Relaxed structures from a DFT study of interstitial H near the interface of Si4O5N2 on Si(001)

They can include metastable forms and reference structures, such as a clean host or a free molecule. Learned potentials proposed many of the starting structures, and made any amorphous part.

A periodic cell (H7N22O54Si154, charge -1), relaxed in r2SCAN:
237
Lattice="11.5491 0 0 0 11.5491 0 -0.5436 -0.5228 28.8671" pbc="T T T"
O 10.889 7.301 0.138
O 3.292 11.332 0.329
O 0.386 11.358 0.303
Si 10.289 11.417 0.493
Si 9.28 3.842 0.56
O 5.123 6.03 0.593
Si 4.936 11.256 0.62
Si 2.179 3.564 0.658
Si 4.553 7.544 0.651
Si 5.172 3.284 0.82
Si 9.453 7.454 0.99
Si 2.255 7.598 1.019
Si 1.834 11.36 1.124
Si 9.551 1.792 1.807
O 5.538 8.077 1.838
Si 5.455 5.238 2.033
Si 1.785 5.534 2.027
Si 9.546 9.582 1.959
Si 5.476 1.461 2.134
Si 1.828 1.835 2.239
Si 9.372 5.522 2.217
Si 5.526 9.67 2.283
Si 1.81 9.433 2.385
Si 7.575 1.728 3.263
Si 11.342 1.867 3.413
Si 7.383 5.609 3.409
Si 11.393 5.567 3.427
Si 7.609 9.659 3.389
Si 3.642 5.569 3.51
Si 11.33 9.465 3.517
Si 3.691 1.732 3.634
Si 3.685 9.579 3.742
Si 7.492 3.659 4.735
Si 7.494 7.616 4.702
Si 7.578 -0.058 4.82
Si 11.35 7.508 4.814
Si 11.357 11.459 4.789
Si 3.696 3.695 4.919
Si 11.372 3.712 4.861
Si 3.696 7.525 4.875
Si 3.64 -0.09 5.059
Si 9.403 7.545 6.138
Si 5.657 -0.109 6.231
Si 9.472 -0.093 6.2
Si 1.742 3.695 6.239
Si 5.642 3.684 6.221
Si 9.41 3.713 6.168
Si 1.733 7.548 6.187
Si 5.639 7.569 6.187
Si 1.664 -0.1 6.26
Si 9.42 5.645 7.545
Si 1.709 9.488 7.539
Si 9.444 9.491 7.516
Si 1.725 1.796 7.62
Si 5.63 1.783 7.607
Si 9.454 1.808 7.58
Si 1.747 5.644 7.579
Si 5.65 5.641 7.557
Si 5.62 9.494 7.559
Si 3.681 1.772 8.934
Si 3.7 5.651 8.92
Si 11.359 5.654 8.928
Si 3.65 9.511 8.877
Si 7.541 9.505 8.921
Si 11.361 9.501 8.91
Si 7.541 1.781 8.963
Si 11.367 1.799 8.969
Si 7.537 5.65 8.955
Si 3.663 -0.153 10.293
Si -0.166 -0.145 10.319
Si 7.532 -0.144 10.334
Si -0.164 3.723 10.298
Si 3.691 3.701 10.273
Si 7.533 3.712 10.292
Si -0.165 7.606 10.283
Si 3.666 7.613 10.263
Si 7.539 7.599 10.293
Si 1.776 3.687 11.649
Si 5.606 3.718 11.643
Si 9.457 3.688 11.629
Si 9.473 7.628 11.642
Si 5.589 7.678 11.621
Si 1.77 -0.154 11.702
Si 5.568 -0.144 11.673
Si 9.47 -0.138 11.695
Si 1.757 7.58 11.669
Si 5.542 5.725 12.878
Si 9.507 5.65 12.877
Si 5.572 1.783 13.015
Si 9.469 1.795 13.045
Si 1.768 5.613 12.986
Si 1.757 1.781 13.066
Si 1.815 9.479 13.101
Si 5.621 9.539 13.125
Si 9.467 9.511 13.094
Si 7.531 5.814 14.062
Si -0.185 5.487 14.3
Si 3.696 5.713 14.347
Si -0.173 1.733 14.45
Si 3.688 1.847 14.439
Si 7.507 1.76 14.355
Si -0.136 9.422 14.43
Si 7.567 9.653 14.523
Si 3.725 9.475 14.554
Si 7.338 3.88 15.278
Si -0.08 7.394 15.624
Si 7.545 7.585 15.617
Si -0.162 -0.219 15.809
Si 3.759 -0.064 15.809
Si 3.622 3.834 15.771
Si -0.238 3.635 15.853
Si 3.709 7.502 15.934
Si 7.665 0.04 16.029
Si 9.079 3.863 16.736
Si 5.646 4.477 16.809
Si 9.497 7.09 16.81
Si 5.773 6.835 16.947
Si 1.772 0.194 17.015
H 1.738 1.694 17.006
Si 1.72 4.393 17.111
Si 1.698 6.909 17.106
Si 5.637 0.061 17.266
N 9.251 5.431 17.397
Si 9.702 -0.065 17.483
O 8.325 2.773 17.776
O 5.547 10.218 18.154
N 5.663 1.425 18.402
O 6.096 4.017 18.358
O 9.484 10.18 18.427
O 10.224 1.09 18.548
O 6.262 6.995 18.506
N 9.784 7.58 18.46
O 1.415 7.712 18.474
Si 6.928 2.64 18.616
O 1.995 3.695 18.576
Si 9.654 5.945 18.962
O 3.483 8.775 19.075
Si 1.863 -0.099 19.336
Si 9.415 8.907 19.44
Si 4.487 9.968 19.391
N 3.602 -0.08 19.522
O 11.012 5.242 19.48
Si 4.546 1.339 19.765
N 1.044 1.44 19.925
Si 7.114 7.056 19.885
Si 2.046 8.314 19.945
Si 10.872 1.29 20.047
Si 1.897 2.978 20.039
N 7.817 8.637 20.015
N 1.206 10.003 20.02
O 7.429 2.31 20.111
N 8.415 5.876 20.123
N 3.473 2.503 20.577
O 1.268 6.866 20.724
O 5.394 9.675 20.714
O 7.547 -0.332 20.775
Si 0.359 5.553 20.82
O 10.387 9.02 20.771
O 10.601 -0.027 20.928
O 10.141 2.47 20.903
H 6.11 6.859 20.931
O 1.218 4.133 21.013
Si 6.986 9.717 21.028
Si -0.059 10.183 21.144
Si 7.054 1.155 21.215
N 5.377 1.155 21.32
H 2.75 8.439 21.252
Si 8.939 5.58 21.731
N 10.657 5.771 22.038
H 2.933 0.452 22.068
Si 3.88 1.572 22.052
O 8.539 4.092 22.23
Si 9.234 2.634 22.259
O 8.002 1.583 22.453
O 8.037 6.634 22.58
O 7.252 9.239 22.575
O 0.546 10.35 22.661
Si 7.18 7.792 23.301
O 5.593 7.403 23.372
O 3.932 2.017 23.628
O 10.15 2.44 23.57
H 1.476 5.122 23.638
Si 10.905 6.14 23.695
O 10.721 7.742 24.014
Si 0.993 10.864 24.142
H 7.035 4.379 24.336
N 0.81 5.465 24.319
O 2.497 -0.088 24.382
O 3.184 8.071 24.354
O 9.627 5.52 24.502
O 0.035 0.527 24.618
Si 4.667 7.505 24.69
Si 3.559 1.03 24.902
Si 10.478 1.651 24.931
N 7.791 7.743 24.911
N 0.843 9.457 25.115
N 7.073 4.946 25.172
Si 8.346 6.084 25.314
Si 10.863 8.734 25.292
O 4.897 0.273 25.422
O 4.563 6.023 25.387
O 9.753 9.9 25.418
O 9.196 0.914 25.603
Si 2.157 8.487 25.558
N 5.342 8.623 25.817
O 11.004 2.751 25.983
Si 1.314 5.548 25.963
Si 7.025 8.83 26.023
N 7.249 10.553 26.023
O 3.012 1.948 26.123
Si 5.701 5.144 26.17
Si 8.882 11.007 26.232
O 1.807 7.063 26.26
O 2.444 4.466 26.4
Si 5.913 -0.077 26.649
O 10.847 7.884 26.668
O 2.921 9.384 26.66
N 5.07 3.669 26.794
N 8.822 6.152 26.946
Si 3.374 3.283 27.004
N -0.036 5.243 26.992
Si 4.42 9.111 27.166
O 6.474 1.299 27.305
Si -0.42 3.603 27.337
O 6.254 6.033 27.425
Si 10.418 6.5 27.4
O 7.416 8.383 27.546
O 9.213 10.997 27.829
Si 6.054 2.753 27.925
Si 7.588 6.8 27.947
N 5.075 10.546 27.877
O 0.689 2.838 28.22
O 4.353 7.904 28.226
O 9.851 3.581 28.295
O 7.398 3.452 28.493
H 1.177 7.321 28.538
N 3.166 2.983 28.726

A periodic cell (H7N22O54Si154, net moment 1 μB), relaxed in r2SCAN:
237
Lattice="11.5491 0 0 0 11.5491 0 -0.5436 -0.5228 28.8671" pbc="T T T"
O 10.896 7.323 0.122
O 0.4 11.336 0.269
O 3.299 11.313 0.306
Si 10.308 11.423 0.521
Si 9.299 3.824 0.565
O 5.144 6.017 0.578
Si 4.56 7.525 0.647
Si 4.938 11.25 0.64
Si 2.209 3.54 0.673
Si 5.204 3.275 0.836
Si 9.466 7.454 1.016
Si 2.267 7.575 1.032
Si 1.844 11.341 1.115
Si 9.56 1.784 1.82
O 5.57 8.076 1.797
Si 5.477 5.234 2.031
Si 1.795 5.508 2.028
Si 9.551 9.585 1.969
Si 5.489 1.449 2.138
Si 1.838 1.811 2.237
Si 9.392 5.506 2.215
Si 5.538 9.656 2.284
Si 1.817 9.419 2.383
Si 7.585 1.715 3.264
Si 11.356 1.852 3.415
Si 7.398 5.601 3.405
Si 11.407 5.551 3.429
Si 7.616 9.646 3.393
Si 3.656 5.552 3.504
Si 11.34 9.45 3.521
Si 3.7 1.717 3.632
Si 3.694 9.556 3.736
Si 7.494 3.648 4.733
Si 7.504 7.601 4.707
Si 7.587 -0.071 4.822
Si 11.355 7.491 4.817
Si 11.365 11.442 4.79
Si 3.7 3.68 4.916
Si 11.377 3.697 4.862
Si 3.698 7.505 4.876
Si 3.649 11.438 5.051
Si 9.409 7.526 6.142
Si 9.479 -0.112 6.198
Si 1.746 3.681 6.237
Si 5.645 3.674 6.216
Si 9.412 3.697 6.162
Si 1.736 7.53 6.189
Si 5.643 7.551 6.184
Si 5.662 11.422 6.224
Si 1.674 11.428 6.254
Si 9.422 5.624 7.54
Si 1.712 9.469 7.536
Si 9.446 9.473 7.51
Si 1.727 1.778 7.609
Si 5.627 1.767 7.591
Si 9.455 1.791 7.568
Si 1.744 5.625 7.577
Si 5.646 5.624 7.551
Si 5.62 9.477 7.55
Si 3.682 1.754 8.919
Si 7.538 1.76 8.941
Si 3.698 5.634 8.918
Si 7.534 5.63 8.946
Si 11.356 5.629 8.927
Si 3.652 9.492 8.873
Si 7.541 9.489 8.909
Si 11.359 9.484 8.904
Si 11.366 1.779 8.955
Si -0.175 -0.159 10.311
Si 3.661 -0.167 10.283
Si 7.524 -0.16 10.318
Si -0.17 3.695 10.295
Si 3.686 3.678 10.261
Si 7.523 3.683 10.274
Si -0.172 7.586 10.273
Si 3.662 7.595 10.259
Si 7.534 7.583 10.279
Si 9.439 3.647 11.615
Si 1.774 3.659 11.635
Si 5.6 3.688 11.626
Si 9.465 7.611 11.626
Si 5.587 7.662 11.607
Si 1.764 -0.166 11.683
Si 5.566 -0.157 11.658
Si 9.456 -0.151 11.681
Si 1.75 7.563 11.652
Si 9.482 5.618 12.839
Si 5.541 5.698 12.845
Si 5.565 1.761 13.012
Si 1.758 5.591 12.959
Si 1.75 1.758 13.059
Si 9.443 1.764 13.054
Si 1.805 9.468 13.073
Si 5.617 9.529 13.107
Si 9.449 9.499 13.073
Si 7.518 5.776 14.044
Si -0.211 5.446 14.248
Si 3.697 5.679 14.307
Si -0.184 1.717 14.44
Si 7.48 1.73 14.382
Si 3.68 1.819 14.435
Si -0.15 9.428 14.396
Si 3.713 9.466 14.523
Si 7.557 9.629 14.515
Si 7.325 3.861 15.29
Si -0.124 7.373 15.525
Si 7.522 7.554 15.59
Si 3.618 3.812 15.746
Si -0.187 -0.23 15.809
Si 3.747 -0.094 15.814
Si -0.26 3.622 15.833
Si 3.731 7.483 15.868
Si 7.626 -0.013 16.056
Si 9.07 3.863 16.742
Si 5.624 4.452 16.805
Si 9.484 7.096 16.759
Si 5.772 6.801 16.942
Si 1.687 6.881 16.916
Si 1.752 0.194 17.007
H 1.73 1.692 17.049
Si 1.707 4.383 17.05
Si 5.591 -0.037 17.309
N 9.278 5.438 17.408
Si 9.682 -0.03 17.475
O 8.317 2.776 17.802
O 1.371 7.835 18.239
O 5.375 10.121 18.23
N 5.664 1.348 18.442
O 6.043 3.963 18.362
N 9.768 7.642 18.417
O 10.242 1.123 18.55
O 6.262 6.99 18.515
O 9.489 10.256 18.494
Si 6.909 2.612 18.612
O 1.989 3.736 18.553
Si 9.689 6.014 18.931
Si 1.853 -0.031 19.334
Si 9.377 8.941 19.415
O 11.118 5.445 19.458
N 3.562 -0.093 19.626
O 3.416 8.678 19.585
Si 4.432 9.951 19.56
Si 1.81 8.387 19.677
Si 4.55 1.328 19.792
Si 7.122 7.073 19.877
Si 10.877 1.347 20.035
N 1.053 1.508 19.952
Si 1.936 3.052 20.019
N 7.797 8.67 20.024
N 1.185 10.008 20.041
O 7.405 2.333 20.126
N 8.476 5.931 20.121
N 3.491 2.534 20.576
O 1.34 7.125 20.699
O 7.567 -0.295 20.827
Si 0.456 5.704 20.786
O 10.363 9.033 20.782
O 5.41 9.712 20.832
O 10.151 2.524 20.899
O 10.632 0.031 20.951
O 1.34 4.317 20.973
H 6.154 6.841 20.951
Si 7.014 9.753 21.075
Si -0.104 10.211 21.141
Si 7.046 1.194 21.241
N 5.367 1.158 21.356
Si 8.995 5.652 21.712
N 10.753 5.876 22.02
H 2.888 0.526 22.08
Si 3.874 1.612 22.07
Si 9.255 2.678 22.263
O 8.642 4.174 22.256
O 7.999 1.664 22.466
O 8.124 6.7 22.587
O 7.326 9.273 22.612
O 0.483 10.233 22.687
H 11.048 8.362 23.149
Si 7.226 7.823 23.324
O 5.642 7.428 23.372
O 3.932 2.038 23.646
O 10.178 2.463 23.566
H 1.608 5.284 23.678
Si 10.972 6.064 23.691
O 10.747 7.84 23.918
Si 1.002 10.867 24.141
H 7.048 4.419 24.289
N 0.874 5.506 24.341
O 3.207 8.055 24.342
O 2.494 -0.081 24.355
O 9.694 5.621 24.534
O 0.011 0.505 24.568
Si 4.705 7.5 24.693
Si 3.567 1.036 24.913
Si 10.483 1.656 24.927
N 7.84 7.765 24.928
N 7.101 4.958 25.142
N 0.871 9.447 25.116
O 4.591 6.005 25.348
Si 8.351 6.102 25.342
O 4.891 0.255 25.418
Si 10.889 8.816 25.391
O 9.774 9.939 25.462
O 9.195 0.93 25.59
Si 2.207 8.478 25.57
N 5.363 8.612 25.823
O 11.045 2.736 25.971
Si 1.353 5.546 26.024
Si 7.041 8.835 26.05
N 7.254 10.555 26.026
O 3.011 1.945 26.127
Si 5.721 5.128 26.159
O 1.845 7.067 26.281
Si 8.863 11.051 26.273
O 2.482 4.465 26.405
O 10.854 7.766 26.562
O 2.955 9.411 26.632
Si 5.908 -0.08 26.661
N 5.096 3.656 26.781
Si 3.403 3.269 27.027
N -0.015 5.208 26.998
N 8.823 6.121 26.963
Si 4.44 9.106 27.183
O 6.486 1.297 27.285
Si -0.382 3.557 27.355
O 6.268 6.041 27.394
Si 10.417 6.435 27.419
O 7.447 8.373 27.556
O 9.216 11.028 27.846
Si 6.079 2.747 27.936
N 5.092 10.535 27.884
Si 7.592 6.785 27.979
O 0.744 2.803 28.204
O 4.33 7.872 28.194
O 9.883 3.547 28.291
O 7.439 3.449 28.454
H 1.19 7.298 28.548
N 3.199 2.971 28.73

A periodic cell (H7N22O54Si154, charge -1), relaxed in r2SCAN:
237
Lattice="11.5491 0 0 0 11.5491 0 -0.5436 -0.5228 28.8671" pbc="T T T"
O 10.871 7.311 0.121
O 0.374 11.352 0.324
O 3.274 11.321 0.353
Si 9.261 3.822 0.526
Si 10.277 11.404 0.505
O 5.084 6.025 0.598
Si 4.919 11.25 0.629
Si 2.141 3.557 0.687
Si 4.523 7.543 0.654
Si 5.113 3.267 0.823
Si 9.448 7.453 0.986
Si 2.228 7.592 1.026
Si 1.819 11.353 1.147
Si 9.542 1.786 1.808
O 5.518 8.067 1.842
Si 5.432 5.226 2.025
Si 1.776 5.532 2.047
Si 9.543 9.571 1.973
Si 5.459 1.455 2.146
Si 9.384 5.506 2.193
Si 1.821 1.825 2.269
Si 5.519 9.659 2.284
Si 1.801 9.424 2.402
Si 7.567 1.719 3.264
Si 11.329 1.855 3.425
Si 7.384 5.59 3.385
Si 11.384 5.558 3.437
Si 7.603 9.646 3.393
Si 3.638 5.565 3.522
Si 11.323 9.458 3.534
Si 3.686 1.719 3.656
Si 3.682 9.572 3.751
Si 7.491 3.652 4.733
Si 7.494 7.596 4.695
Si 7.573 -0.069 4.824
Si 11.346 7.498 4.823
Si 11.35 11.451 4.804
Si 3.695 3.689 4.93
Si 11.367 3.703 4.871
Si 3.697 7.519 4.884
Si 3.64 11.446 5.077
Si 9.399 7.536 6.142
Si 9.465 -0.102 6.211
Si 1.741 3.687 6.248
Si 5.645 3.677 6.227
Si 9.406 3.705 6.175
Si 1.733 7.54 6.193
Si 5.644 7.558 6.189
Si 5.66 11.431 6.244
Si 1.662 -0.109 6.273
Si 9.423 5.638 7.549
Si 1.712 9.477 7.549
Si 9.444 9.48 7.526
Si 1.73 1.789 7.632
Si 5.636 1.776 7.617
Si 9.453 1.8 7.59
Si 1.752 5.637 7.584
Si 5.655 5.634 7.562
Si 5.628 9.481 7.567
Si 3.688 1.766 8.945
Si 3.705 5.644 8.925
Si 11.364 5.65 8.931
Si 3.657 9.5 8.884
Si 7.546 9.494 8.934
Si 11.364 9.491 8.919
Si 7.546 1.775 8.979
Si 11.37 1.792 8.977
Si 7.543 5.646 8.959
Si -0.157 -0.153 10.326
Si 3.674 -0.164 10.301
Si 7.541 -0.156 10.348
Si -0.154 3.722 10.3
Si 3.701 3.698 10.282
Si 7.544 3.714 10.301
Si -0.156 7.597 10.293
Si 3.676 7.603 10.272
Si 7.548 7.587 10.307
Si 9.472 3.696 11.634
Si 5.597 7.664 11.633
Si 1.781 -0.164 11.709
Si 5.578 -0.157 11.687
Si 9.483 -0.147 11.706
Si 1.784 3.685 11.654
Si 5.619 3.723 11.651
Si 1.769 7.569 11.679
Si 9.485 7.62 11.655
Si 9.525 5.649 12.901
Si 5.553 5.72 12.906
Si 5.596 1.785 13.011
Si 9.486 1.799 13.036
Si 1.779 5.604 13.003
Si 1.772 1.777 13.066
Si 1.828 9.468 13.11
Si 5.638 9.519 13.138
Si 9.482 9.5 13.109
Si 7.548 5.814 14.084
Si 7.534 1.767 14.348
Si -0.165 5.485 14.33
Si -0.162 1.731 14.442
Si 3.713 1.86 14.425
Si 3.699 5.698 14.377
Si -0.117 9.405 14.448
Si 7.584 9.64 14.539
Si 3.738 9.459 14.563
Si 7.358 3.877 15.293
Si 7.577 7.577 15.649
Si -0.066 7.386 15.677
Si -0.157 -0.221 15.801
Si 3.809 -0.055 15.773
Si 3.646 3.817 15.809
Si -0.224 3.617 15.863
Si 7.701 0.048 16.014
Si 3.714 7.491 15.965
Si 9.101 3.841 16.748
Si 5.677 4.477 16.835
Si 1.812 0.24 16.922
H 1.773 1.741 16.925
Si 9.517 7.045 16.865
Si 5.792 6.835 16.963
Si 1.726 4.341 17.149
Si 1.712 6.823 17.141
Si 5.68 0.129 17.234
N 9.272 5.391 17.439
Si 9.712 -0.108 17.487
O 8.351 2.755 17.788
O 5.641 10.287 18.132
N 5.675 1.478 18.386
O 6.148 4.046 18.388
O 9.531 10.111 18.408
O 6.262 7.025 18.523
N 9.831 7.508 18.516
O 10.193 1.047 18.562
Si 6.961 2.654 18.635
O 1.473 7.488 18.646
O 1.966 3.727 18.658
O 3.528 8.918 18.945
Si 9.65 5.874 19.028
Si 1.896 -0.014 19.218
Si 4.572 10.078 19.343
N 3.632 -0.023 19.467
Si 9.462 8.86 19.457
O 10.967 5.107 19.568
Si 2.097 8.596 19.659
Si 4.566 1.394 19.758
N 1.025 1.389 19.86
Si 7.12 7.042 19.906
N 1.231 10.083 19.874
N 7.864 8.612 20.044
Si 10.849 1.247 20.055
O 7.448 2.28 20.121
Si 1.867 2.892 20.063
N 8.374 5.831 20.151
N 3.458 2.491 20.587
O 10.514 8.96 20.73
O 5.407 9.662 20.666
O 7.545 -0.358 20.766
O 10.621 -0.091 20.915
O 10.107 2.397 20.934
H 6.084 6.89 20.928
Si 0.215 5.2 21.012
H 1.259 6.198 20.951
Si 7.002 9.69 21.036
O 1.035 3.781 21.138
Si 0.014 10.16 21.114
Si 7.057 1.127 21.222
O 2.291 8.152 21.195
N 5.379 1.159 21.303
H 2.64 7.317 21.507
Si 8.845 5.522 21.79
H 2.95 0.404 22.044
Si 3.877 1.541 22.06
N 10.538 5.677 22.102
O 8.439 4.015 22.229
Si 9.2 2.59 22.298
O 7.989 1.511 22.478
O 7.921 6.587 22.585
O 7.211 9.208 22.58
O 0.678 10.335 22.582
Si 7.114 7.764 23.331
O 5.521 7.407 23.38
O 3.925 1.978 23.626
O 10.113 2.433 23.604
Si 10.897 6.098 23.77
O 10.569 7.736 23.951
Si 1 10.813 24.121
N 0.786 5.539 24.3
O 2.483 -0.111 24.394
H 6.989 4.327 24.399
O 3.141 8.061 24.361
O -0.009 0.46 24.527
O 9.54 5.491 24.506
Si 4.614 7.499 24.719
Si 3.539 1.011 24.918
Si 10.491 1.611 24.938
N 7.721 7.72 24.933
N 0.795 9.399 25.064
N 7.016 4.926 25.212
Si 10.802 8.685 25.24
Si 8.294 6.058 25.341
O 4.886 0.266 25.425
O 4.526 6.026 25.422
O 9.715 9.872 25.423
O 9.208 0.89 25.629
Si 2.099 8.429 25.573
N 5.293 8.632 25.83
Si 1.252 5.535 25.875
O -0.46 2.668 25.989
Si 6.978 8.824 26.045
N 7.225 10.546 26.042
O 2.99 1.927 26.133
Si 5.651 5.14 26.206
Si 8.866 10.982 26.245
O 1.811 7.027 26.322
O 2.378 4.446 26.418
O 10.815 7.831 26.616
Si 5.892 -0.079 26.662
O 2.856 9.381 26.651
N 5.02 3.664 26.819
Si 3.315 3.285 27.002
N -0.065 5.2 27.017
N 8.779 6.14 26.969
Si 4.354 9.123 27.165
O 6.453 1.3 27.318
Si -0.441 3.568 27.327
Si 10.397 6.462 27.384
O 6.212 6.033 27.459
O 7.373 8.38 27.567
O 9.196 10.965 27.845
Si 6.001 2.745 27.941
N 5.03 10.553 27.879
Si 7.554 6.797 27.964
O 9.74 3.48 28.166
O 4.308 7.929 28.244
O 0.587 2.807 28.316
H 1.147 7.318 28.549
O 7.315 3.457 28.568
N 3.11 2.964 28.732

A periodic cell (H7N22O54Si154, charge +1), relaxed in HSE06:
237
Lattice="11.5491 0 0 0 11.5491 0 -0.5436 -0.5228 28.8671" pbc="T T T"
O 10.922 7.302 0.168
O 0.388 11.347 0.312
O 3.286 11.307 0.323
Si 10.299 11.42 0.539
Si 9.301 3.83 0.59
O 5.126 6.035 0.592
Si 4.925 11.258 0.634
Si 2.194 3.556 0.671
Si 4.551 7.544 0.658
Si 5.183 3.293 0.846
Si 9.48 7.452 1.021
Si 2.262 7.581 1.062
Si 1.837 11.347 1.137
Si 9.566 1.789 1.841
O 5.586 8.097 1.782
Si 5.46 5.254 2.039
Si 1.791 5.513 2.049
Si 9.554 9.581 1.986
Si 5.476 1.461 2.142
Si 1.839 1.824 2.245
Si 9.379 5.514 2.237
Si 5.536 9.668 2.284
Si 1.809 9.426 2.404
Si 7.579 1.718 3.273
Si 11.358 1.858 3.431
Si 7.385 5.607 3.42
Si 11.4 5.553 3.445
Si 7.611 9.653 3.401
Si 3.649 5.56 3.52
Si 11.335 9.455 3.54
Si 3.696 1.721 3.644
Si 3.694 9.559 3.742
Si 7.492 3.651 4.737
Si 7.495 7.609 4.711
Si 7.582 -0.065 4.829
Si 11.353 7.494 4.826
Si 11.363 11.449 4.799
Si 3.702 3.684 4.925
Si 11.377 3.701 4.876
Si 3.697 7.511 4.883
Si 3.646 11.44 5.058
Si 9.403 7.531 6.143
Si 9.476 -0.104 6.201
Si 1.748 3.684 6.244
Si 5.645 3.672 6.223
Si 9.409 3.7 6.168
Si 1.734 7.533 6.194
Si 5.64 7.555 6.191
Si 5.659 11.426 6.229
Si 1.671 11.433 6.26
Si 9.417 5.629 7.544
Si 1.709 9.474 7.539
Si 9.444 9.478 7.513
Si 1.726 1.78 7.615
Si 5.628 1.767 7.598
Si 9.452 1.795 7.576
Si 1.746 5.628 7.583
Si 5.649 5.627 7.556
Si 5.619 9.482 7.556
Si 3.681 1.755 8.922
Si 7.537 1.76 8.947
Si 3.7 5.635 8.917
Si 11.354 5.633 8.926
Si 3.649 9.498 8.871
Si 7.539 9.491 8.911
Si 11.357 9.487 8.904
Si 11.365 1.781 8.958
Si 7.533 5.632 8.951
Si -0.173 -0.159 10.309
Si 3.661 -0.166 10.282
Si 7.526 -0.159 10.319
Si -0.172 3.698 10.292
Si 3.687 3.68 10.258
Si 7.524 3.684 10.274
Si -0.172 7.589 10.27
Si 3.662 7.599 10.252
Si 7.534 7.585 10.279
Si 9.439 3.649 11.612
Si 1.774 3.663 11.631
Si 5.6 3.688 11.623
Si 1.75 7.564 11.649
Si 9.465 7.612 11.625
Si 5.585 7.665 11.604
Si 1.765 -0.167 11.682
Si 5.567 -0.158 11.658
Si 9.458 -0.151 11.679
Si 9.484 5.619 12.834
Si 5.539 5.699 12.835
Si 5.567 1.762 13.008
Si 9.445 1.766 13.048
Si 1.759 5.593 12.955
Si 1.75 1.761 13.052
Si 1.806 9.466 13.072
Si 5.618 9.527 13.105
Si 9.45 9.499 13.07
Si 7.516 5.779 14.027
Si -0.21 5.446 14.24
Si 3.7 5.676 14.296
Si -0.182 1.719 14.43
Si 7.482 1.73 14.372
Si 3.679 1.817 14.425
Si -0.149 9.424 14.39
Si 3.716 9.461 14.518
Si 7.557 9.629 14.508
Si 7.331 3.866 15.274
Si -0.122 7.369 15.521
Si 7.529 7.548 15.576
Si 3.618 3.812 15.732
Si -0.183 -0.228 15.794
Si 3.742 -0.096 15.803
Si -0.262 3.623 15.822
Si 3.743 7.472 15.857
Si 7.619 -0.008 16.046
Si 9.068 3.867 16.736
Si 5.626 4.449 16.786
Si 9.484 7.082 16.757
Si 5.784 6.798 16.938
Si 1.696 6.874 16.905
Si 1.751 0.206 16.995
H 1.733 1.705 16.998
Si 1.709 4.377 17.041
Si 5.578 -0.033 17.307
N 9.29 5.433 17.409
Si 9.678 -0.029 17.454
O 8.301 2.765 17.765
O 1.396 7.821 18.227
O 5.358 10.128 18.218
O 6.038 3.953 18.334
N 5.649 1.352 18.425
N 9.753 7.644 18.4
O 10.245 1.129 18.511
O 1.983 3.732 18.538
O 6.283 6.98 18.501
O 9.467 10.252 18.45
Si 6.902 2.604 18.592
Si 9.693 6.021 18.937
Si 1.852 -0.026 19.325
Si 9.372 8.95 19.397
O 11.123 5.469 19.463
N 3.558 -0.087 19.618
O 3.415 8.685 19.581
Si 4.427 9.957 19.556
Si 1.812 8.381 19.669
Si 4.543 1.334 19.781
N 1.049 1.509 19.932
Si 7.135 7.072 19.873
Si 10.873 1.348 20.003
Si 1.928 3.06 20.01
N 7.796 8.675 20.013
N 1.187 10.007 20.015
O 7.408 2.316 20.096
N 8.484 5.937 20.124
N 3.484 2.539 20.563
O 1.344 7.131 20.691
O 10.368 9.049 20.739
O 7.554 -0.301 20.832
Si 0.447 5.718 20.804
O 5.407 9.717 20.821
O 10.607 0.022 20.885
O 10.156 2.508 20.889
H 6.153 6.847 20.938
O 1.335 4.321 20.96
Si 7.01 9.746 21.072
Si -0.11 10.222 21.105
Si 7.046 1.193 21.225
N 5.366 1.176 21.336
Si 9.015 5.644 21.717
N 10.752 5.87 22.031
H 2.896 0.546 22.086
Si 3.882 1.633 22.057
O 8.654 4.156 22.233
Si 9.261 2.664 22.252
O 7.994 1.665 22.447
O 8.121 6.682 22.584
O 7.315 9.258 22.604
O 0.547 10.42 22.622
Si 7.243 7.81 23.317
O 5.662 7.401 23.374
O 3.954 2.057 23.636
O 10.182 2.397 23.554
H 1.426 4.975 23.667
Si 10.931 6.117 23.717
H 0.867 8.838 23.925
O 10.722 7.726 24.061
Si 1.025 10.983 24.075
N 0.847 5.479 24.326
O 3.244 8.008 24.323
O 2.513 -0.043 24.373
H 7.091 4.363 24.371
O 9.645 5.512 24.493
O 0.035 0.514 24.686
Si 4.746 7.471 24.696
N 0.907 9.314 24.836
Si 3.611 1.067 24.909
N 7.831 7.756 24.934
Si 10.463 1.665 24.956
N 7.12 4.943 25.196
Si 8.378 6.086 25.335
O 4.919 0.26 25.404
O 4.626 6.004 25.392
Si 10.808 8.695 25.35
O 9.835 9.94 25.491
O 9.195 0.91 25.613
Si 2.265 8.401 25.55
N 5.348 8.618 25.826
O 10.989 2.769 25.991
Si 1.342 5.51 25.981
N 7.265 10.544 26.039
O 3.054 1.95 26.135
Si 7.032 8.826 26.053
Si 5.751 5.127 26.201
O 1.842 7.035 26.257
Si 8.881 11.025 26.291
O 2.478 4.446 26.385
O 2.907 9.409 26.598
Si 5.915 -0.085 26.658
O 10.947 7.902 26.722
N 5.104 3.664 26.816
N 8.882 6.198 26.948
Si 3.411 3.281 27.033
N -0.007 5.239 27.004
Si 4.41 9.116 27.172
O 6.466 1.287 27.309
Si -0.407 3.598 27.366
O 6.312 6.029 27.438
Si 10.469 6.499 27.448
O 7.426 8.383 27.566
N 5.058 10.542 27.87
O 9.212 11.015 27.869
Si 6.072 2.738 27.958
Si 7.634 6.806 27.972
O 0.717 2.833 28.214
O 4.269 7.894 28.193
O 9.876 3.599 28.326
O 7.433 3.412 28.499
H 1.209 7.285 28.566
N 3.184 2.987 28.736
